Relaxed structures from a DFT study of S on Se's site in free-standing monolayer MoSSe (Janus 2H)

They can include metastable forms and reference structures, such as a clean host or a free molecule. Learned potentials proposed many of the starting structures, and made any amorphous part.

A slab (Mo36S37Se35, charge +2, net moment 2 μB), relaxed in r2SCAN+rVV10:
108
Lattice="19.4219 0 0 -9.7109 16.8198 0 0 0 19" pbc="T T F"
Se -1.619 10.275 7.85
Se -0.002 13.083 7.845
Se 3.245 13.084 7.848
Se 1.623 15.888 7.848
Se 3.213 1.873 7.891
Se 6.463 1.87 7.868
Se 9.708 1.873 7.855
Se 12.961 1.873 7.858
Se 16.216 1.87 7.881
Se 1.608 4.646 7.889
Se -1.603 4.65 7.883
Se 4.845 4.666 7.874
Se 8.089 4.672 7.863
Se 11.332 4.67 7.858
Se 14.573 4.669 7.864
Se -3.234 7.464 7.86
Se 0 7.463 7.865
Se 3.236 7.464 7.865
Se 6.473 7.468 7.863
Se 9.708 7.474 7.86
Se 12.949 7.474 7.858
Se -4.861 10.278 7.854
Se 1.621 10.271 7.85
Se 4.858 10.276 7.855
Se 8.096 10.28 7.86
Se 11.327 10.279 7.86
Se -6.48 13.092 7.864
Se -3.243 13.083 7.852
Se 6.485 13.086 7.86
Se 9.712 13.092 7.868
Se -8.103 15.907 7.89
Se -4.87 15.894 7.869
Se -1.623 15.891 7.853
Se 4.869 15.892 7.861
Se 8.115 15.908 7.883
S -0.001 1.871 8.071
Mo 9.715 0.001 9.542
Mo 12.949 0.001 9.546
Mo 11.333 2.799 9.548
Mo -4.852 8.41 9.548
Mo -1.621 8.411 9.549
Mo -3.238 11.21 9.542
Mo 0.004 11.214 9.538
Mo 3.236 11.215 9.542
Mo 6.476 11.211 9.55
Mo -1.621 14.019 9.54
Mo 1.62 14.014 9.537
Mo 4.862 14.019 9.547
Mo 0.005 0.026 9.597
Mo 3.234 0.004 9.58
Mo -1.6 2.795 9.595
Mo 1.599 2.789 9.6
Mo 4.853 2.803 9.571
Mo 8.089 2.804 9.554
Mo 14.577 2.804 9.558
Mo -3.233 5.599 9.56
Mo 0.003 5.606 9.574
Mo 3.23 5.603 9.569
Mo 6.472 5.601 9.559
Mo 9.714 5.606 9.552
Mo 12.948 5.607 9.552
Mo 1.618 8.406 9.552
Mo 4.858 8.409 9.553
Mo 8.09 8.41 9.553
Mo 11.329 8.406 9.551
Mo 9.713 11.216 9.555
Mo 12.944 11.216 9.551
Mo -8.094 14.019 9.566
Mo -4.854 14.019 9.554
Mo 8.094 14.024 9.562
Mo -3.239 16.816 9.555
Mo 6.48 16.818 9.568
S 3.244 1.87 11.105
S 6.479 1.863 11.08
S 9.711 1.866 11.068
S 12.951 1.868 11.07
S 16.181 1.863 11.094
S -1.619 4.68 11.097
S 1.618 4.675 11.102
S 4.854 4.674 11.087
S 8.097 4.672 11.076
S 11.332 4.667 11.071
S 14.563 4.673 11.077
S -3.236 7.475 11.072
S -0.004 7.486 11.079
S 3.238 7.482 11.077
S 6.474 7.473 11.076
S 9.709 7.475 11.073
S 12.951 7.477 11.071
S -4.856 10.279 11.067
S -1.615 10.285 11.063
S 1.619 10.281 11.064
S 4.851 10.282 11.068
S 8.093 10.28 11.073
S 11.331 10.275 11.073
S -6.469 13.082 11.076
S -3.232 13.077 11.065
S -0.001 13.083 11.058
S 3.238 13.085 11.061
S 6.473 13.079 11.072
S 9.708 13.081 11.082
S -8.087 15.879 11.1
S -4.85 15.881 11.084
S -1.612 15.884 11.066
S 1.62 15.88 11.061
S 4.849 15.883 11.073
S 8.092 15.884 11.095
S -0.003 1.87 11.155

A slab (Mo36S37Se35, charge +1, net moment 1 μB), relaxed in r2SCAN+rVV10:
108
Lattice="19.4219 0 0 -9.7109 16.8198 0 0 0 19" pbc="T T F"
Se 3.212 1.87 7.882
Se 6.465 1.869 7.862
Se 9.711 1.869 7.857
Se 12.958 1.869 7.862
Se 16.211 1.869 7.881
Se 1.606 4.65 7.882
Se -1.606 4.65 7.882
Se 4.847 4.667 7.865
Se 8.09 4.67 7.857
Se 11.333 4.67 7.857
Se 14.575 4.667 7.865
Se -3.233 7.467 7.863
Se 0 7.465 7.867
Se 3.234 7.467 7.863
Se 6.472 7.473 7.857
Se 9.711 7.474 7.855
Se 12.951 7.473 7.857
Se -4.856 10.278 7.858
Se -1.618 10.275 7.858
Se 1.62 10.276 7.858
Se 4.857 10.278 7.857
Se 8.094 10.28 7.857
Se 11.329 10.28 7.858
Se -6.479 13.089 7.863
Se -3.24 13.083 7.858
Se 0.001 13.082 7.856
Se 3.242 13.084 7.858
Se 6.481 13.089 7.863
Se 9.712 13.09 7.865
Se -8.105 15.906 7.882
Se -4.865 15.891 7.867
Se -1.621 15.887 7.857
Se 1.622 15.887 7.857
Se 4.866 15.89 7.867
Se 8.108 15.906 7.882
S 0 1.868 8.063
Mo 9.712 0 9.547
Mo 8.091 2.802 9.548
Mo 11.332 2.802 9.548
Mo 6.472 5.604 9.55
Mo 9.712 5.605 9.547
Mo -4.854 8.408 9.549
Mo 4.856 8.408 9.549
Mo 8.093 8.409 9.547
Mo 11.33 8.408 9.547
Mo -6.475 11.214 9.55
Mo -3.237 11.213 9.548
Mo 0.001 11.213 9.547
Mo 3.238 11.214 9.548
Mo 6.476 11.213 9.549
Mo -1.619 14.017 9.547
Mo 1.62 14.016 9.547
Mo 0.002 0.023 9.589
Mo 3.235 0.002 9.571
Mo 6.473 0 9.552
Mo 12.951 0 9.552
Mo 16.189 0 9.569
Mo -1.598 2.792 9.589
Mo 1.599 2.792 9.589
Mo 4.85 2.803 9.559
Mo 14.574 2.802 9.559
Mo -3.233 5.601 9.56
Mo 0 5.605 9.57
Mo 3.233 5.602 9.559
Mo 12.95 5.605 9.55
Mo -1.618 8.409 9.553
Mo 1.618 8.408 9.553
Mo 9.712 11.214 9.551
Mo -8.094 14.021 9.56
Mo -4.856 14.018 9.553
Mo 4.859 14.017 9.553
Mo 8.096 14.022 9.56
S 0.001 1.868 11.145
S 3.242 1.868 11.091
S 6.476 1.869 11.071
S 9.711 1.868 11.066
S 12.948 1.868 11.07
S 16.182 1.867 11.091
S -1.619 4.676 11.091
S 1.62 4.677 11.091
S 4.857 4.673 11.075
S 8.094 4.671 11.066
S 11.329 4.671 11.067
S 14.565 4.673 11.075
S -3.237 7.476 11.071
S 0 7.482 11.077
S 3.238 7.477 11.071
S 6.475 7.475 11.067
S 9.711 7.474 11.065
S 12.948 7.475 11.067
S -4.855 10.278 11.066
S -1.618 10.281 11.067
S 1.62 10.281 11.067
S 4.856 10.278 11.066
S 8.093 10.276 11.067
S 11.33 10.277 11.067
S -6.472 13.08 11.072
S -3.235 13.081 11.067
S 0.001 13.082 11.065
S 3.237 13.082 11.067
S 6.475 13.08 11.071
S 9.712 13.079 11.076
S -8.089 15.882 11.091
S -4.85 15.882 11.077
S -1.616 15.885 11.067
S 1.618 15.884 11.067
S 4.852 15.882 11.076
S 8.091 15.882 11.091

A slab (Mo36S37Se35), relaxed in r2SCAN+rVV10:
108
Lattice="19.4219 0 0 -9.7109 16.8198 0 0 0 19" pbc="T T F"
Se 3.215 1.87 7.88
Se 6.467 1.87 7.868
Se 9.71 1.869 7.863
Se 12.955 1.868 7.862
Se 16.21 1.87 7.874
Se -1.607 4.653 7.875
Se 1.609 4.652 7.879
Se 4.851 4.669 7.869
Se 8.091 4.671 7.866
Se 11.331 4.671 7.864
Se 14.572 4.669 7.864
Se -3.234 7.47 7.863
Se 0.001 7.469 7.867
Se 3.235 7.469 7.866
Se 6.474 7.473 7.866
Se 9.711 7.474 7.865
Se 12.949 7.474 7.864
Se -4.856 10.279 7.863
Se -1.619 10.278 7.862
Se 1.619 10.277 7.862
Se 4.857 10.277 7.863
Se 8.094 10.278 7.865
Se 11.329 10.279 7.865
Se -6.477 13.088 7.867
Se -3.239 13.084 7.864
Se 0 13.082 7.862
Se 3.24 13.082 7.861
Se 6.48 13.085 7.863
Se 9.713 13.087 7.866
Se -8.102 15.905 7.88
Se -4.862 15.89 7.87
Se -1.621 15.886 7.864
Se 1.62 15.886 7.861
Se 4.864 15.888 7.864
Se 8.109 15.904 7.875
S 0.001 1.869 8.052
Mo 0.002 0.024 9.581
Mo 3.236 0.002 9.569
Mo 6.473 0 9.557
Mo 9.711 -0.001 9.553
Mo 12.951 -0.002 9.552
Mo 16.189 0 9.561
Mo -1.598 2.793 9.579
Mo 1.599 2.793 9.582
Mo 4.85 2.803 9.562
Mo 8.091 2.802 9.556
Mo 11.332 2.802 9.553
Mo 14.574 2.802 9.554
Mo -3.233 5.602 9.555
Mo -0.001 5.605 9.565
Mo 3.233 5.602 9.56
Mo 6.473 5.605 9.558
Mo 9.712 5.605 9.556
Mo 12.95 5.604 9.554
Mo -4.854 8.408 9.553
Mo -1.618 8.409 9.554
Mo 1.618 8.409 9.555
Mo 4.856 8.408 9.555
Mo 8.093 8.409 9.556
Mo 11.33 8.409 9.555
Mo -6.474 11.214 9.555
Mo -3.237 11.213 9.553
Mo 0.001 11.213 9.552
Mo 3.238 11.213 9.552
Mo 6.476 11.213 9.554
Mo 9.711 11.214 9.556
Mo -8.095 14.022 9.56
Mo -4.856 14.018 9.557
Mo -1.618 14.016 9.553
Mo 1.62 14.016 9.551
Mo 4.858 14.017 9.552
Mo 8.097 14.022 9.557
S 0 1.869 11.139
S 3.238 1.869 11.093
S 6.474 1.869 11.08
S 9.713 1.868 11.076
S 12.951 1.867 11.074
S 16.184 1.866 11.087
S -1.619 4.675 11.089
S 1.617 4.675 11.091
S 4.855 4.673 11.083
S 8.093 4.671 11.079
S 11.332 4.67 11.077
S 14.569 4.67 11.077
S -3.236 7.474 11.076
S 0 7.48 11.081
S 3.237 7.476 11.078
S 6.474 7.475 11.079
S 9.712 7.474 11.079
S 12.95 7.474 11.077
S -4.855 10.278 11.076
S -1.618 10.279 11.076
S 1.619 10.28 11.076
S 4.856 10.279 11.076
S 8.093 10.279 11.078
S 11.33 10.278 11.078
S -6.475 13.082 11.079
S -3.236 13.081 11.077
S 0.002 13.082 11.075
S 3.238 13.082 11.074
S 6.476 13.083 11.076
S 9.711 13.082 11.081
S -8.09 15.885 11.091
S -4.852 15.883 11.084
S -1.617 15.885 11.077
S 1.62 15.885 11.074
S 4.855 15.883 11.077
S 8.092 15.884 11.088

A slab (Mo36S37Se35), relaxed in HSE06:
108
Lattice="19.289 0 0 -9.6445 16.7047 0 0 0 19" pbc="T T F"
Se 3.19 1.857 7.889
Se 6.421 1.857 7.872
Se 9.644 1.856 7.867
Se 12.868 1.856 7.872
Se 16.1 1.857 7.888
Se -1.596 4.619 7.888
Se 1.596 4.619 7.889
Se 4.815 4.636 7.873
Se 8.035 4.639 7.867
Se 11.255 4.639 7.867
Se 14.474 4.636 7.873
Se -3.211 7.417 7.872
Se 0 7.415 7.876
Se 3.211 7.417 7.872
Se 6.428 7.422 7.867
Se 9.645 7.424 7.865
Se 12.861 7.423 7.867
Se -4.823 10.209 7.867
Se -1.607 10.206 7.868
Se 1.608 10.206 7.868
Se 4.823 10.208 7.867
Se 8.038 10.211 7.867
Se 11.252 10.211 7.867
Se -6.434 13 7.872
Se -3.218 12.994 7.868
Se 0 12.993 7.867
Se 3.218 12.994 7.868
Se 6.435 12.999 7.871
Se 9.645 13.001 7.873
Se -8.049 15.798 7.889
Se -4.831 15.782 7.876
Se -1.61 15.778 7.868
Se 1.61 15.778 7.868
Se 4.831 15.781 7.875
Se 8.052 15.798 7.888
S 0 1.857 8.066
Mo 9.644 0 9.549
Mo 8.036 2.784 9.55
Mo 11.254 2.784 9.549
Mo 9.645 5.568 9.548
Mo -4.821 8.351 9.55
Mo 4.822 8.351 9.55
Mo 8.037 8.352 9.548
Mo 11.252 8.353 9.548
Mo -6.43 11.138 9.55
Mo -3.215 11.137 9.549
Mo 0 11.136 9.549
Mo 3.216 11.136 9.549
Mo 6.431 11.138 9.549
Mo -1.608 13.921 9.549
Mo 1.608 13.921 9.549
Mo 0.001 0.023 9.586
Mo 3.213 0.002 9.569
Mo 6.428 0.001 9.554
Mo 12.861 0 9.553
Mo 16.077 0.001 9.568
Mo -1.588 2.774 9.586
Mo 1.588 2.773 9.586
Mo 4.816 2.784 9.559
Mo 14.473 2.784 9.558
Mo -3.211 5.564 9.558
Mo 0 5.566 9.569
Mo 3.211 5.563 9.559
Mo 6.428 5.567 9.551
Mo 12.861 5.567 9.551
Mo -1.607 8.351 9.554
Mo 1.607 8.351 9.554
Mo 9.645 11.139 9.55
Mo -8.039 13.927 9.559
Mo -4.823 13.922 9.554
Mo 4.824 13.922 9.553
Mo 8.04 13.926 9.558
S 0 1.856 11.135
S 3.218 1.856 11.087
S 6.43 1.857 11.069
S 9.645 1.857 11.064
S 12.859 1.856 11.068
S 16.071 1.855 11.086
S -1.608 4.644 11.086
S 1.608 4.644 11.086
S 4.823 4.641 11.072
S 8.038 4.64 11.065
S 11.252 4.64 11.064
S 14.466 4.641 11.071
S -3.216 7.425 11.069
S 0 7.43 11.074
S 3.216 7.425 11.068
S 6.431 7.424 11.065
S 9.645 7.424 11.063
S 12.859 7.425 11.064
S -4.823 10.208 11.064
S -1.608 10.21 11.066
S 1.608 10.21 11.066
S 4.823 10.208 11.064
S 8.038 10.208 11.064
S 11.252 10.208 11.064
S -6.43 12.992 11.069
S -3.214 12.992 11.066
S 0 12.993 11.065
S 3.215 12.992 11.066
S 6.43 12.992 11.068
S 9.645 12.991 11.071
S -8.034 15.775 11.086
S -4.818 15.774 11.074
S -1.606 15.777 11.066
S 1.606 15.776 11.066
S 4.818 15.774 11.073
S 8.035 15.774 11.085

A slab (Mo36S37Se35, charge -1, net moment 1 μB), relaxed in r2SCAN+rVV10:
108
Lattice="19.4219 0 0 -9.7109 16.8198 0 0 0 19" pbc="T T F"
Se 3.212 1.87 7.883
Se 6.465 1.869 7.864
Se 9.712 1.869 7.858
Se 12.958 1.868 7.863
Se 16.212 1.869 7.882
Se -1.606 4.649 7.882
Se 1.607 4.649 7.883
Se 4.848 4.667 7.867
Se 8.09 4.67 7.859
Se 11.333 4.67 7.858
Se 14.575 4.667 7.866
Se -3.233 7.467 7.863
Se 0.001 7.465 7.868
Se 3.234 7.467 7.864
Se 6.473 7.473 7.859
Se 9.712 7.475 7.857
Se 12.951 7.473 7.858
Se -4.856 10.279 7.859
Se -1.618 10.276 7.86
Se 1.62 10.275 7.86
Se 4.857 10.278 7.859
Se 8.094 10.281 7.859
Se 11.329 10.281 7.859
Se -6.478 13.089 7.865
Se -3.239 13.084 7.86
Se 0.001 13.082 7.858
Se 3.241 13.083 7.86
Se 6.481 13.089 7.864
Se 9.713 13.091 7.867
Se -8.104 15.906 7.884
Se -4.864 15.89 7.869
Se -1.621 15.887 7.86
Se 1.622 15.887 7.859
Se 4.866 15.89 7.868
Se 8.109 15.906 7.883
S 0.001 1.868 8.06
Mo 9.712 0 9.548
Mo 8.092 2.802 9.548
Mo 11.332 2.802 9.546
Mo 6.473 5.605 9.548
Mo 9.712 5.606 9.546
Mo 12.951 5.605 9.549
Mo -4.854 8.408 9.548
Mo 4.855 8.408 9.549
Mo 8.094 8.409 9.546
Mo 11.33 8.409 9.544
Mo -6.474 11.214 9.548
Mo -3.236 11.213 9.546
Mo 0.001 11.213 9.547
Mo 3.238 11.213 9.547
Mo 6.476 11.214 9.547
Mo -1.618 14.016 9.547
Mo 1.62 14.016 9.545
Mo 0.002 0.023 9.588
Mo 3.236 0.002 9.57
Mo 6.473 0 9.551
Mo 12.95 0 9.551
Mo 16.189 0.001 9.567
Mo -1.597 2.791 9.586
Mo 1.599 2.791 9.586
Mo 4.85 2.801 9.559
Mo 14.573 2.801 9.558
Mo -3.232 5.602 9.556
Mo 0 5.604 9.569
Mo 3.233 5.601 9.558
Mo -1.618 8.408 9.551
Mo 1.619 8.408 9.55
Mo 9.712 11.215 9.551
Mo -8.093 14.021 9.557
Mo -4.856 14.017 9.554
Mo 4.858 14.017 9.552
Mo 8.096 14.021 9.558
S 0.002 1.869 11.143
S 3.24 1.868 11.091
S 6.477 1.867 11.072
S 9.713 1.87 11.067
S 12.946 1.869 11.071
S 16.183 1.866 11.09
S -1.621 4.676 11.09
S 1.62 4.675 11.091
S 4.858 4.674 11.075
S 8.093 4.672 11.067
S 11.33 4.67 11.066
S 14.567 4.673 11.074
S -3.237 7.475 11.071
S 0.001 7.483 11.077
S 3.237 7.477 11.071
S 6.476 7.474 11.067
S 9.713 7.475 11.065
S 12.947 7.475 11.066
S -4.854 10.279 11.067
S -1.619 10.28 11.068
S 1.62 10.279 11.068
S 4.857 10.279 11.067
S 8.092 10.277 11.067
S 11.331 10.276 11.067
S -6.474 13.08 11.072
S -3.234 13.079 11.069
S 0.002 13.083 11.067
S 3.236 13.081 11.068
S 6.475 13.079 11.072
S 9.713 13.081 11.075
S -8.088 15.881 11.091
S -4.848 15.883 11.078
S -1.617 15.885 11.068
S 1.618 15.883 11.068
S 4.853 15.883 11.077
S 8.09 15.882 11.09

A slab (Mo36S37Se35, charge -1, net moment 1 μB), relaxed in r2SCAN+rVV10:
108
Lattice="19.4219 0 0 -9.7109 16.8198 0 0 0 19" pbc="T T F"
Se 3.214 1.87 7.883
Se 6.466 1.869 7.868
Se 9.71 1.869 7.863
Se 12.954 1.868 7.863
Se 16.21 1.869 7.878
Se -1.608 4.651 7.878
Se 1.608 4.651 7.882
Se 4.849 4.668 7.87
Se 8.091 4.671 7.866
Se 11.331 4.671 7.864
Se 14.572 4.668 7.866
Se -3.234 7.469 7.865
Se 0.001 7.467 7.868
Se 3.235 7.468 7.866
Se 6.474 7.473 7.865
Se 9.712 7.474 7.864
Se 12.949 7.474 7.864
Se -4.856 10.279 7.864
Se -1.619 10.277 7.863
Se 1.619 10.276 7.862
Se 4.857 10.277 7.862
Se 8.095 10.278 7.864
Se 11.33 10.28 7.865
Se -6.477 13.088 7.868
Se -3.24 13.084 7.864
Se -0.001 13.082 7.861
Se 3.239 13.082 7.861
Se 6.48 13.086 7.863
Se 9.713 13.088 7.868
Se -8.103 15.905 7.883
Se -4.863 15.89 7.872
Se -1.622 15.886 7.864
Se 1.62 15.886 7.861
Se 4.864 15.888 7.866
Se 8.109 15.904 7.878
S -0.001 1.869 8.056
Mo 12.95 -0.001 9.549
Mo 3.238 11.213 9.548
Mo 1.619 14.016 9.549
Mo 0.001 0.025 9.584
Mo 3.235 0.002 9.569
Mo 6.473 0.001 9.557
Mo 9.711 -0.001 9.551
Mo 16.189 0 9.563
Mo -1.599 2.791 9.581
Mo 1.598 2.791 9.585
Mo 4.85 2.802 9.562
Mo 8.091 2.802 9.553
Mo 11.331 2.801 9.551
Mo 14.572 2.8 9.555
Mo -3.233 5.602 9.556
Mo -0.001 5.604 9.566
Mo 3.233 5.602 9.558
Mo 6.473 5.605 9.556
Mo 9.712 5.605 9.554
Mo 12.95 5.605 9.551
Mo -4.854 8.408 9.552
Mo -1.618 8.409 9.551
Mo 1.619 8.409 9.553
Mo 4.855 8.408 9.553
Mo 8.094 8.408 9.552
Mo 11.33 8.409 9.553
Mo -6.474 11.214 9.552
Mo -3.237 11.213 9.552
Mo 0.001 11.213 9.55
Mo 6.476 11.214 9.552
Mo 9.712 11.214 9.555
Mo -8.094 14.021 9.56
Mo -4.856 14.017 9.557
Mo -1.618 14.016 9.55
Mo 4.858 14.016 9.551
Mo 8.095 14.021 9.555
S -0.002 1.869 11.139
S 3.239 1.867 11.091
S 6.476 1.869 11.077
S 9.711 1.868 11.071
S 12.949 1.865 11.071
S 16.183 1.866 11.085
S -1.62 4.674 11.087
S 1.618 4.676 11.088
S 4.854 4.673 11.078
S 8.093 4.67 11.074
S 11.332 4.67 11.072
S 14.566 4.671 11.074
S -3.235 7.475 11.073
S -0.001 7.481 11.077
S 3.237 7.475 11.074
S 6.475 7.476 11.073
S 9.711 7.475 11.073
S 12.95 7.473 11.072
S -4.855 10.278 11.071
S -1.618 10.278 11.071
S 1.621 10.281 11.07
S 4.855 10.279 11.07
S 8.093 10.277 11.072
S 11.331 10.279 11.073
S -6.474 13.08 11.076
S -3.234 13.081 11.073
S 0 13.082 11.07
S 3.238 13.08 11.069
S 6.476 13.082 11.072
S 9.709 13.082 11.077
S -8.09 15.884 11.089
S -4.852 15.883 11.081
S -1.617 15.883 11.073
S 1.62 15.884 11.069
S 4.852 15.882 11.074
S 8.091 15.882 11.086

A slab (Mo36S37Se35, charge -2), relaxed in r2SCAN+rVV10:
108
Lattice="19.4219 0 0 -9.7109 16.8198 0 0 0 19" pbc="T T F"
Se 3.211 1.872 7.885
Se 6.465 1.871 7.866
Se 9.711 1.871 7.861
Se 12.957 1.87 7.866
Se 16.211 1.872 7.885
Se -1.607 4.651 7.884
Se 1.607 4.651 7.884
Se 4.847 4.669 7.868
Se 8.089 4.672 7.861
Se 11.332 4.672 7.86
Se 14.575 4.669 7.868
Se -3.233 7.469 7.865
Se 0 7.467 7.87
Se 3.233 7.47 7.865
Se 6.472 7.476 7.86
Se 9.711 7.477 7.857
Se 12.95 7.475 7.86
Se -4.856 10.28 7.861
Se -1.618 10.277 7.862
Se 1.619 10.278 7.862
Se 4.856 10.281 7.861
Se 8.093 10.284 7.86
Se 11.329 10.283 7.86
Se -6.479 13.091 7.866
Se -3.24 13.086 7.862
Se 0 13.084 7.861
Se 3.24 13.086 7.863
Se 6.479 13.092 7.866
Se 9.711 13.094 7.868
Se -8.106 15.91 7.885
Se -4.865 15.893 7.871
Se -1.622 15.889 7.863
Se 1.622 15.889 7.863
Se 4.865 15.893 7.872
Se 8.107 15.909 7.885
S 0 1.871 8.062
Mo 9.711 0.002 9.548
Mo 8.09 2.804 9.548
Mo 11.332 2.804 9.548
Mo 6.472 5.608 9.549
Mo 9.711 5.609 9.545
Mo 12.95 5.607 9.548
Mo -4.854 8.41 9.547
Mo 4.854 8.41 9.547
Mo 8.093 8.411 9.545
Mo 11.329 8.411 9.545
Mo -6.475 11.217 9.547
Mo -3.237 11.215 9.547
Mo 0 11.216 9.547
Mo 3.237 11.215 9.548
Mo 6.475 11.218 9.548
Mo 9.711 11.217 9.549
Mo -1.618 14.018 9.548
Mo 1.618 14.018 9.548
Mo 0 0.028 9.587
Mo 3.234 0.004 9.569
Mo 6.472 0.003 9.553
Mo 12.949 0.003 9.553
Mo 16.188 0.004 9.57
Mo -1.597 2.793 9.587
Mo 1.596 2.793 9.587
Mo 4.85 2.803 9.558
Mo 14.572 2.803 9.558
Mo -3.233 5.605 9.557
Mo 0 5.605 9.568
Mo 3.232 5.605 9.557
Mo -1.619 8.409 9.552
Mo 1.619 8.41 9.552
Mo -8.093 14.024 9.558
Mo -4.857 14.018 9.552
Mo 4.858 14.019 9.553
Mo 8.094 14.024 9.558
S 0 1.872 11.143
S 3.241 1.871 11.088
S 6.475 1.871 11.07
S 9.711 1.871 11.064
S 12.947 1.871 11.07
S 16.181 1.87 11.088
S -1.62 4.678 11.087
S 1.619 4.678 11.087
S 4.857 4.675 11.072
S 8.093 4.674 11.064
S 11.329 4.674 11.064
S 14.565 4.675 11.071
S -3.238 7.478 11.069
S 0 7.483 11.074
S 3.238 7.478 11.069
S 6.475 7.478 11.064
S 9.711 7.477 11.062
S 12.947 7.478 11.063
S -4.856 10.28 11.064
S -1.619 10.282 11.066
S 1.619 10.282 11.066
S 4.856 10.28 11.064
S 8.093 10.28 11.064
S 11.33 10.279 11.064
S -6.474 13.082 11.069
S -3.236 13.082 11.066
S 0 13.084 11.065
S 3.236 13.083 11.066
S 6.474 13.082 11.07
S 9.711 13.082 11.072
S -8.09 15.885 11.088
S -4.851 15.884 11.075
S -1.617 15.887 11.066
S 1.617 15.887 11.067
S 4.85 15.884 11.075
S 8.09 15.885 11.089

A slab (Mo36S37Se35, charge -2, net moment 2 μB), relaxed in r2SCAN+rVV10:
108
Lattice="19.4219 0 0 -9.7109 16.8198 0 0 0 19" pbc="T T F"
Se 3.211 1.87 7.884
Se 6.465 1.869 7.865
Se 9.711 1.869 7.861
Se 12.957 1.869 7.865
Se 16.211 1.869 7.883
Se -1.606 4.649 7.884
Se 1.607 4.649 7.885
Se 4.847 4.667 7.869
Se 8.09 4.671 7.86
Se 11.332 4.671 7.861
Se 14.575 4.667 7.868
Se -3.233 7.467 7.865
Se 0 7.465 7.871
Se 3.233 7.467 7.866
Se 6.472 7.473 7.861
Se 9.711 7.475 7.858
Se 12.951 7.473 7.86
Se -4.856 10.278 7.861
Se -1.618 10.275 7.862
Se 1.619 10.276 7.862
Se 4.856 10.279 7.861
Se 8.093 10.281 7.861
Se 11.329 10.281 7.861
Se -6.478 13.089 7.866
Se -3.24 13.084 7.862
Se 0 13.082 7.86
Se 3.24 13.084 7.862
Se 6.479 13.089 7.866
Se 9.712 13.091 7.868
Se -8.106 15.906 7.885
Se -4.865 15.89 7.871
Se -1.621 15.887 7.862
Se 1.622 15.887 7.862
Se 4.865 15.89 7.87
Se 8.107 15.907 7.885
S 0 1.868 8.062
Mo 9.711 0.001 9.547
Mo 8.091 2.802 9.547
Mo 11.332 2.801 9.547
Mo 6.472 5.606 9.549
Mo 9.711 5.607 9.545
Mo 12.95 5.606 9.549
Mo -4.853 8.408 9.547
Mo 4.854 8.408 9.548
Mo 8.093 8.409 9.545
Mo 11.33 8.408 9.545
Mo -6.474 11.215 9.548
Mo -3.237 11.214 9.547
Mo 0 11.214 9.548
Mo 3.238 11.214 9.548
Mo 6.475 11.216 9.548
Mo 9.711 11.215 9.549
Mo -1.618 14.016 9.547
Mo 1.618 14.016 9.547
Mo 0.001 0.025 9.587
Mo 3.234 0.002 9.569
Mo 6.473 0.002 9.552
Mo 12.95 0.001 9.552
Mo 16.188 0.002 9.568
Mo -1.596 2.79 9.586
Mo 1.597 2.79 9.587
Mo 4.85 2.801 9.558
Mo 14.573 2.8 9.557
Mo -3.232 5.603 9.557
Mo 0 5.604 9.569
Mo 3.233 5.603 9.558
Mo -1.619 8.407 9.552
Mo 1.619 8.408 9.552
Mo -8.093 14.021 9.558
Mo -4.856 14.016 9.552
Mo 4.858 14.016 9.552
Mo 8.094 14.021 9.558
S 0.001 1.868 11.142
S 3.241 1.868 11.088
S 6.475 1.869 11.069
S 9.711 1.869 11.064
S 12.947 1.869 11.069
S 16.182 1.867 11.087
S -1.619 4.675 11.087
S 1.619 4.676 11.087
S 4.857 4.673 11.072
S 8.093 4.672 11.064
S 11.329 4.672 11.064
S 14.566 4.672 11.071
S -3.237 7.476 11.069
S 0 7.482 11.074
S 3.238 7.477 11.069
S 6.475 7.476 11.064
S 9.711 7.475 11.063
S 12.948 7.476 11.064
S -4.855 10.278 11.064
S -1.619 10.28 11.066
S 1.619 10.28 11.066
S 4.856 10.278 11.065
S 8.093 10.277 11.065
S 11.33 10.277 11.064
S -6.473 13.08 11.07
S -3.235 13.081 11.066
S 0 13.083 11.065
S 3.236 13.081 11.066
S 6.474 13.081 11.07
S 9.711 13.08 11.072
S -8.089 15.882 11.088
S -4.85 15.882 11.074
S -1.617 15.885 11.065
S 1.617 15.885 11.065
S 4.851 15.882 11.074
S 8.09 15.882 11.087
